Relaxed point defects in MgS (Fm-3m)

Each is one defect in a periodic cell, named by the atoms that it adds and removes. Nearby atoms may have rearranged, and its site needn't be the most stable one. Unless it was free, the lattice is the bulk crystal's, which may come from another functional.

K in place of one Mg atom (KMg26S27, charge +1), loosely relaxed in r2SCAN:
54
Lattice="-7.8046 0 7.8046 0 7.8046 7.8046 -7.8046 7.8046 0" pbc="T T T"
K -8.083 7.807 0.287
Mg -5.197 2.653 2.55
S -5.212 5.298 2.524
S -2.598 2.63 2.599
Mg -7.808 5.197 2.647
Mg -10.371 7.807 2.571
Mg -7.808 10.417 2.648
Mg -5.266 7.807 2.826
S -7.793 7.807 2.929
Mg -4.813 0 4.812
S -5.115 2.699 5.111
Mg -2.55 2.651 5.199
Mg -10.353 5.157 5.2
S -7.788 5.19 5.224
Mg -5.187 5.212 5.187
S -2.526 5.296 5.213
S -10.301 7.807 5.206
S -7.788 10.425 5.225
Mg -7.715 2.67 5.289
Mg -7.793 7.807 5.297
S -5.264 7.808 5.268
Mg -2.821 7.807 5.271
Mg -7.713 12.944 5.293
S -13.361 7.813 7.094
Mg -5.29 2.669 7.713
Mg -5.287 12.945 7.714
Mg -7.821 5.247 7.825
S -5.22 5.186 7.788
Mg -2.643 5.199 7.81
S -10.494 5.303 7.796
Mg -10.274 7.806 7.774
S -7.795 7.807 7.799
Mg -5.29 7.806 7.795
S -2.921 7.807 7.796
S -10.496 10.31 7.794
Mg -7.822 10.367 7.825
S -5.22 10.425 7.79
Mg -2.643 10.417 7.81
S -7.859 2.833 7.861
S -7.858 12.78 7.862
Mg -7.767 7.808 10.281
S -5.202 7.807 10.304
S -13.015 10.317 10.331
Mg -10.402 5.218 10.405
Mg -5.197 5.157 10.354
S -10.415 7.807 10.422
Mg -10.402 10.396 10.404
S -10.402 12.983 10.404
S -7.792 5.302 10.499
S -7.793 10.312 10.496
S -12.915 12.915 12.919
S -10.329 10.316 13.019
Mg -12.99 10.402 12.993
S -7.104 7.801 13.359

K in place of one Mg atom (KMg63S64, charge -1), relaxed in r2SCAN:
128
Lattice="-10.4061 0 10.4061 0 10.4061 10.4061 -10.4061 10.4061 0" pbc="T T T"
Mg -2.592 2.592 0
Mg -5.204 5.204 0
Mg -7.816 7.816 0
Mg -2.593 0 2.593
Mg -5.201 2.601 2.601
S -2.602 2.604 2.602
Mg 0.001 2.592 2.592
Mg -7.807 5.207 2.6
S -5.204 5.204 2.607
Mg -2.601 5.202 2.602
Mg -10.407 7.815 2.592
S -7.804 7.806 2.603
Mg -5.206 7.806 2.601
Mg -7.816 10.407 2.59
S -10.407 10.407 2.82
Mg -5.203 0.001 5.203
Mg -7.807 2.601 5.207
S -5.204 2.608 5.204
Mg -2.602 2.601 5.201
Mg -10.407 5.204 5.203
S -7.799 5.203 5.203
Mg -5.204 5.203 5.203
S -2.608 5.204 5.205
Mg -0.001 5.204 5.203
Mg -13.007 7.806 5.2
S -10.407 7.788 5.212
Mg -7.806 7.806 5.201
S -5.204 7.799 5.204
Mg -2.601 7.807 5.205
S -13.026 10.407 5.213
S -7.789 10.406 5.21
Mg -5.203 10.407 5.203
S -10.407 13.026 5.212
Mg -7.807 13.006 5.201
Mg -10.407 10.407 5.264
Mg -7.816 0.002 7.816
Mg -10.406 2.591 7.816
S -7.804 2.605 7.805
Mg -5.206 2.601 7.806
Mg -13.007 5.201 7.807
S -10.406 5.211 7.787
Mg -7.806 5.202 7.806
S -5.203 5.203 7.799
Mg -2.601 5.207 7.807
Mg -15.613 7.806 7.806
S -13.009 7.805 7.804
Mg -10.407 7.791 7.792
S -7.805 7.806 7.805
Mg -5.202 7.806 7.807
S -2.604 7.805 7.803
Mg -0.001 7.816 7.816
S -15.602 10.406 7.787
Mg -13.021 10.407 7.793
S -10.406 10.406 7.815
Mg -7.791 10.407 7.791
S -5.211 10.406 7.788
Mg -2.591 10.406 7.816
S -13.009 13.01 7.804
Mg -10.407 13.021 7.792
S -7.805 13.009 7.805
Mg -5.201 13.007 7.806
S -10.406 15.602 7.787
Mg -7.806 15.613 7.806
K -10.403 0.001 10.403
Mg -7.817 2.59 10.407
S -10.407 2.821 10.407
S -13.025 5.212 10.408
S -7.788 5.21 10.406
Mg -5.203 5.204 10.406
Mg -10.407 5.264 10.406
S -15.602 7.788 10.407
Mg -13.022 7.792 10.406
S -10.407 7.815 10.407
Mg -7.792 7.791 10.407
S -5.212 7.789 10.407
Mg -2.592 7.815 10.405
S -17.993 10.406 10.406
Mg -15.551 10.407 10.406
S -13 10.406 10.408
Mg -10.408 10.407 10.407
S -7.815 10.406 10.405
Mg -5.263 10.407 10.407
S -2.82 10.407 10.408
S -15.603 13.026 10.406
Mg -13.022 13.021 10.406
S -10.407 13 10.407
Mg -7.792 13.021 10.407
S -5.212 13.026 10.407
S -13.025 15.602 10.408
Mg -10.407 15.551 10.406
S -7.788 15.602 10.406
S -10.407 17.994 10.407
S -10.407 5.212 13.025
Mg -7.807 5.201 13.006
S -13.008 7.805 13.008
Mg -10.406 7.792 13.021
S -7.804 7.805 13.009
Mg -5.201 7.806 13.007
S -15.602 10.406 13.024
Mg -13.022 10.407 13.022
S -10.408 10.407 12.999
Mg -7.793 10.407 13.021
S -5.213 10.406 13.026
S -18.209 13.009 13.009
Mg -15.611 13.007 13.007
S -13.008 13.008 13.008
Mg -10.406 13.021 13.021
S -7.804 13.009 13.009
S -15.611 15.609 13.013
Mg -13.007 15.611 13.008
S -10.407 15.601 13.025
S -13.009 18.209 13.008
S -10.407 7.788 15.602
Mg -7.806 7.806 15.612
S -13.025 10.407 15.602
Mg -10.406 10.407 15.55
S -7.787 10.406 15.602
S -15.61 13.014 15.61
Mg -13.007 13.007 15.611
S -10.407 13.026 15.602
S -18.206 15.609 15.609
Mg -15.61 15.61 15.609
S -13.014 15.609 15.611
S -15.61 18.206 15.61
S -10.406 10.406 17.992
S -13.009 13.008 18.209
S -15.609 15.609 18.205
S -18.211 18.211 18.21
